Relaxed structures from a DFT study of the aqueous cleavage of the Si-C bond of Si(OH)3-C2H5 (a cluster model of a low-k film, as made or after a plasma) by HF; 3 further explicit waters

They can include metastable forms and fragments. Learned potentials proposed many of the starting structures.

The reactants' complex (2 C, 1 F, 15 H, 6 O and 1 Si atoms, singlet), relaxed in B3LYP-D4 in a continuum of water:
25
pbc="F F F"
C -3.405 -1.48 0.22
C -2.756 -0.304 0.969
Si -1.012 0.056 0.474
O -0.901 0.476 -1.144
O -0.463 1.376 1.277
O -0.091 -1.275 0.749
F 2.815 -0.426 -2.293
O 1.516 1.546 -1.868
O 2.201 1.771 0.778
O 2.61 -0.918 0.397
H -2.863 -2.422 0.401
H -4.449 -1.632 0.541
H -3.417 -1.311 -0.869
H -2.767 -0.489 2.058
H -3.341 0.62 0.814
H -1.158 -0.19 -1.8
H 0.491 1.613 1.18
H 0.887 -1.211 0.621
H 1.834 1.827 -0.976
H 0.597 1.221 -1.697
H 2.25 0.436 -2.145
H 2.832 2.32 1.269
H 2.541 0.845 0.81
H 2.812 -0.907 -0.564
H 3.238 -1.539 0.798

The products' complex (2 C, 1 F, 15 H, 6 O and 1 Si atoms, singlet), relaxed in B3LYP-D4 in a continuum of water:
25
pbc="F F F"
C 0.517 -1.44 2.002
C -0.018 -1.78 0.612
Si -0.539 2.145 -0.546
O -1.421 1.091 -1.401
O -1.33 2.671 0.762
O 0.94 1.606 -0.155
F -0.358 3.484 -1.439
O -2.101 0.898 2.617
O 2.299 -0.007 -1.872
O -0.167 -0.678 -2.953
H -0.221 -1.677 2.787
H 0.764 -0.369 2.085
H 1.433 -2.007 2.236
H -0.276 -2.848 0.529
H 0.725 -1.556 -0.17
H -0.977 0.416 -1.989
H -1.619 2.009 1.446
H 1.454 1.031 -0.775
H -0.924 -1.199 0.378
H -2.871 0.384 2.322
H -1.406 0.235 2.759
H 0.758 -0.555 -2.639
H 2.806 -0.713 -1.439
H 2.931 0.442 -2.457
H -0.399 -1.585 -2.7

An intermediate (2 C, 1 F, 15 H, 6 O and 1 Si atoms, singlet), relaxed in B3LYP-D4 in a continuum of water:
25
pbc="F F F"
C -0.56 0.083 2.339
C -1.55 -0.244 1.226
Si -0.274 0.268 -1.457
O -0.495 1.83 -1.557
O -1.394 -0.566 -2.21
O 1 -0.377 -0.853
F 1.343 -2.76 -0.754
O 2.738 1.316 0.46
O 1.173 3.367 -0.387
O -1.072 -3.136 -2.102
H 0.467 0.166 1.951
H -0.563 -0.704 3.11
H -0.811 1.036 2.831
H -2.586 -0.321 1.595
H -1.585 0.573 0.475
H 0.157 2.481 -1.09
H -1.327 -1.584 -2.195
H 1.225 -1.746 -0.781
H -1.312 -1.197 0.729
H 2.169 0.63 0.035
H 2.666 1.142 1.412
H 1.806 2.715 0.019
H 0.761 3.829 0.36
H -0.232 -3.231 -1.605
H -1.744 -3.568 -1.55

An intermediate (2 C, 1 F, 15 H, 6 O and 1 Si atoms, singlet), relaxed in B3LYP-D4 in a continuum of water:
25
pbc="F F F"
C -1.355 0.303 -1.236
C -1.298 1.426 -0.185
Si -0.566 0.891 1.466
O 1.023 1.594 1.11
O 0.167 -0.666 1.607
O -0.694 1.843 2.856
F -2.093 0.085 1.924
O 1.773 -1.522 -0.155
O 2.38 0.802 -0.997
O 0.331 -2.833 -1.881
H -1.906 -0.577 -0.865
H -0.345 -0.04 -1.513
H -1.852 0.635 -2.162
H -2.319 1.801 0.001
H -0.723 2.275 -0.589
H 1.661 1.508 1.834
H -0.472 -1.351 1.856
H -1.498 1.65 3.36
H 1.908 1.044 -1.808
H 1.219 -2.047 -0.826
H 1.122 -1.207 0.593
H 1.848 1.204 -0.241
H 2.074 -0.643 -0.608
H 0.165 -3.755 -1.625
H -0.548 -2.42 -1.915
